Relaxed crystal structures

Tl9NdTe6 (I4/m), relaxed in r2SCAN+rVV10:
{"group": "I4/m", "cell": {"a": 8.913, "c": 13.204}, "sites": [["Tl", "2a", 0, 0, 0], ["Tl", "16i", 0.1364, 0.3427, 0.1601], ["Nd", "2b", 0, 0, 0.5], ["Te", "4e", 0, 0, 0.2606], ["Te", "8h", 0.1726, 0.6525, 0]]}

TlHoTe4 (P4/nbm), relaxed in r2SCAN+rVV10:
{"group": "P4/nbm", "origin": 2, "cell": {"a": 6.8, "c": 8.458}, "sites": [["Tl", "2a", 0.25, 0.25, 0], ["Ho", "2b", 0.25, 0.25, 0.5], ["Te", "8m", 0.1046, 0.8954, 0.2853]]}

Nd6OsTe2 (P-62m), relaxed in r2SCAN+rVV10:
{"group": "P-62m", "cell": {"a": 8.581, "c": 4.072}, "sites": [["Nd", "3f", 0.4036, 0, 0], ["Nd", "3g", 0.7603, 0, 0.5], ["Os", "1a", 0, 0, 0], ["Te", "2d", "1/3", "2/3", 0.5]]}

Tl2ZrTe3 (C2/m), relaxed in r2SCAN+rVV10:
{"group": "C2/m", "cell": {"a": 7.652, "b": 13.103, "c": 8.221, "beta": 107.34}, "sites": [["Tl", "2a", 0, 0, 0], ["Tl", "2d", 0, 0.5, 0.5], ["Tl", "4g", 0, 0.3508, 0], ["Zr", "4h", 0, 0.1703, 0.5], ["Te", "4i", 0.1982, 0, 0.7015], ["Te", "8j", 0.2406, 0.1853, 0.2796]]}
